Relaxed crystal structures

Bi4Te (P-3m1), relaxed in r2SCAN+rVV10:
{"group": "P-3m1", "cell": {"a": 4.492, "c": 30.331}, "sites": [["Te", "1a", 0, 0, 0], ["Bi", "2d", "1/3", "2/3", 0.0652], ["Te", "2d", "2/3", "1/3", 0.1206], ["Bi", "2c", 0, 0, 0.2034], ["Bi", "2d", "1/3", "2/3", 0.2572], ["Bi", "2d", "2/3", "1/3", 0.3388], ["Bi", "2c", 0, 0, 0.3924], ["Bi", "2d", "1/3", "2/3", 0.4732]]}

Bi4Te (P-3m1), relaxed in PBEsol:
{"group": "P-3m1", "cell": {"a": 4.487, "c": 29.337}, "sites": [["Te", "1a", 0, 0, 0], ["Bi", "2d", "1/3", "2/3", 0.066], ["Te", "2d", "2/3", "1/3", 0.1235], ["Bi", "2c", 0, 0, 0.2021], ["Bi", "2d", "1/3", "2/3", 0.2583], ["Bi", "2d", "2/3", "1/3", 0.3374], ["Bi", "2c", 0, 0, 0.3936], ["Bi", "2d", "1/3", "2/3", 0.4719]]}

Bi4Te (P-3m1), relaxed in r2SCAN+rVV10:
{"group": "P-3m1", "cell": {"a": 4.51, "c": 29.535}, "sites": [["Te", "1a", 0, 0, 0], ["Bi", "2d", "1/3", "2/3", 0.0669], ["Bi", "2d", "2/3", "1/3", 0.1266], ["Bi", "2c", 0, 0, 0.196], ["Te", "2d", "1/3", "2/3", 0.2529], ["Bi", "2d", "2/3", "1/3", 0.3345], ["Bi", "2c", 0, 0, 0.3896], ["Bi", "2d", "1/3", "2/3", 0.4725]]}

Bi4Te (P3m1), relaxed in r2SCAN+rVV10:
{"group": "P3m1", "cell": {"a": 4.512, "c": 29.584}, "sites": [["Te", "1a", 0, 0, 0], ["Bi", "1b", "1/3", "2/3", 0.058], ["Te", "1c", "2/3", "1/3", 0.1218], ["Bi", "1a", 0, 0, 0.1924], ["Bi", "1b", "1/3", "2/3", 0.2505], ["Bi", "1c", "2/3", "1/3", 0.3227], ["Bi", "1a", 0, 0, 0.3806], ["Bi", "1b", "1/3", "2/3", 0.4515], ["Te", "1c", "2/3", "1/3", 0.507], ["Bi", "1a", 0, 0, 0.5878], ["Bi", "1b", "1/3", "2/3", 0.6427], ["Bi", "1c", "2/3", "1/3", 0.7251], ["Bi", "1a", 0, 0, 0.7801], ["Bi", "1b", "1/3", "2/3", 0.8627], ["Bi", "1c", "2/3", "1/3", 0.9178]]}

Bi4Te (Cm), no spin, relaxed in r2SCAN+rVV10:
{"group": "Cm", "cell": {"a": 7.872, "b": 4.5, "c": 29.689, "beta": 90.7}, "sites": [["Te", "2a", 0, 0, 0], ["Bi", "2a", 0.3255, 0, 0.0575], ["Te", "2a", 0.6716, 0, 0.1216], ["Bi", "2a", 0.9689, 0, 0.1923], ["Bi", "2a", 0.319, 0, 0.2505], ["Bi", "2a", 0.6181, 0, 0.3229], ["Bi", "2a", -0.0251, 0, 0.3812], ["Bi", "2a", 0.2846, 0, 0.4516], ["Te", "2a", 0.6463, 0, 0.5074], ["Bi", "2a", 0.0008, 0, 0.5886], ["Bi", "2a", 0.3356, 0, 0.6432], ["Bi", "2a", 0.6757, 0, 0.7253], ["Bi", "2a", 0.0108, 0, 0.7798], ["Bi", "2a", 0.3427, 0, 0.8624], ["Bi", "2a", 0.6784, 0, 0.917]]}

Bi7Te (C2/m), relaxed in r2SCAN+rVV10:
{"group": "C2/m", "cell": {"a": 54.376, "b": 4.509, "c": 4.603, "beta": 90.01}, "sites": [["Bi", "4i", 0.0339, 0, 0.0547], ["Bi", "4i", 0.0896, 0, 0.0702], ["Bi", "4i", 0.1577, 0, 0.1836], ["Bi", "4i", 0.2136, 0, 0.1895], ["Bi", "4i", 0.5279, 0, 0.5077], ["Bi", "4i", 0.5962, 0, 0.6168], ["Bi", "4i", 0.6519, 0, 0.6408], ["Te", "4i", 0.7201, 0, 0.7396]]}

Bi7Te (C2/m), no spin, relaxed in r2SCAN+rVV10:
{"group": "C2/m", "cell": {"a": 7.992, "b": 4.503, "c": 31.601, "beta": 96.94}, "sites": [["Bi", "4i", 0.866, 0, 0.0313], ["Bi", "4i", 0.5131, 0, 0.0904], ["Bi", "4i", 0.2405, 0, 0.1529], ["Te", "4i", 0.8867, 0, 0.2084], ["Bi", "4i", 0.5696, 0, 0.2827], ["Bi", "4i", 0.2622, 0, 0.3342], ["Bi", "4i", 0.9569, 0, 0.4107], ["Bi", "4i", 0.6511, 0, 0.4618]]}

Bi4Te (P-3m1), relaxed in PBEsol:
{"group": "P-3m1", "cell": {"a": 4.506, "c": 28.537}, "sites": [["Te", "1a", 0, 0, 0], ["Bi", "2d", "1/3", "2/3", 0.0677], ["Bi", "2d", "2/3", "1/3", 0.1303], ["Bi", "2c", 0, 0, 0.2011], ["Bi", "2d", "1/3", "2/3", 0.2632], ["Bi", "2d", "2/3", "1/3", 0.3338], ["Te", "2c", 0, 0, 0.3929], ["Bi", "2d", "1/3", "2/3", 0.471]]}

Bi4Te (P3m1), relaxed in r2SCAN+rVV10:
{"group": "P3m1", "cell": {"a": 4.504, "c": 29.936}, "sites": [["Te", "1a", 0, 0, 0], ["Bi", "1b", "1/3", "2/3", 0.0568], ["Te", "1c", "2/3", "1/3", 0.1213], ["Bi", "1a", 0, 0, 0.1894], ["Bi", "1b", "1/3", "2/3", 0.2476], ["Bi", "1c", "2/3", "1/3", 0.317], ["Te", "1a", 0, 0, 0.3727], ["Bi", "1b", "1/3", "2/3", 0.4537], ["Bi", "1c", "2/3", "1/3", 0.5081], ["Bi", "1a", 0, 0, 0.59], ["Bi", "1b", "1/3", "2/3", 0.6443], ["Bi", "1c", "2/3", "1/3", 0.7259], ["Bi", "1a", 0, 0, 0.7802], ["Bi", "1b", "1/3", "2/3", 0.8626], ["Bi", "1c", "2/3", "1/3", 0.917]]}

Bi4Te (Cm), relaxed in r2SCAN+rVV10:
{"group": "Cm", "cell": {"a": 7.867, "b": 4.499, "c": 29.703, "beta": 90.67}, "sites": [["Te", "2a", 0, 0, 0], ["Bi", "2a", 0.3252, 0, 0.0575], ["Te", "2a", 0.6715, 0, 0.1216], ["Bi", "2a", 0.9682, 0, 0.1922], ["Bi", "2a", 0.3186, 0, 0.2505], ["Bi", "2a", 0.6174, 0, 0.3228], ["Bi", "2a", 0.9749, 0, 0.3812], ["Bi", "2a", 0.2844, 0, 0.4514], ["Te", "2a", 0.6471, 0, 0.5075], ["Bi", "2a", 0.0019, 0, 0.5885], ["Bi", "2a", 0.3368, 0, 0.643], ["Bi", "2a", 0.6769, 0, 0.7252], ["Bi", "2a", 0.012, 0, 0.7797], ["Bi", "2a", 0.3433, 0, 0.8624], ["Bi", "2a", 0.679, 0, 0.917]]}
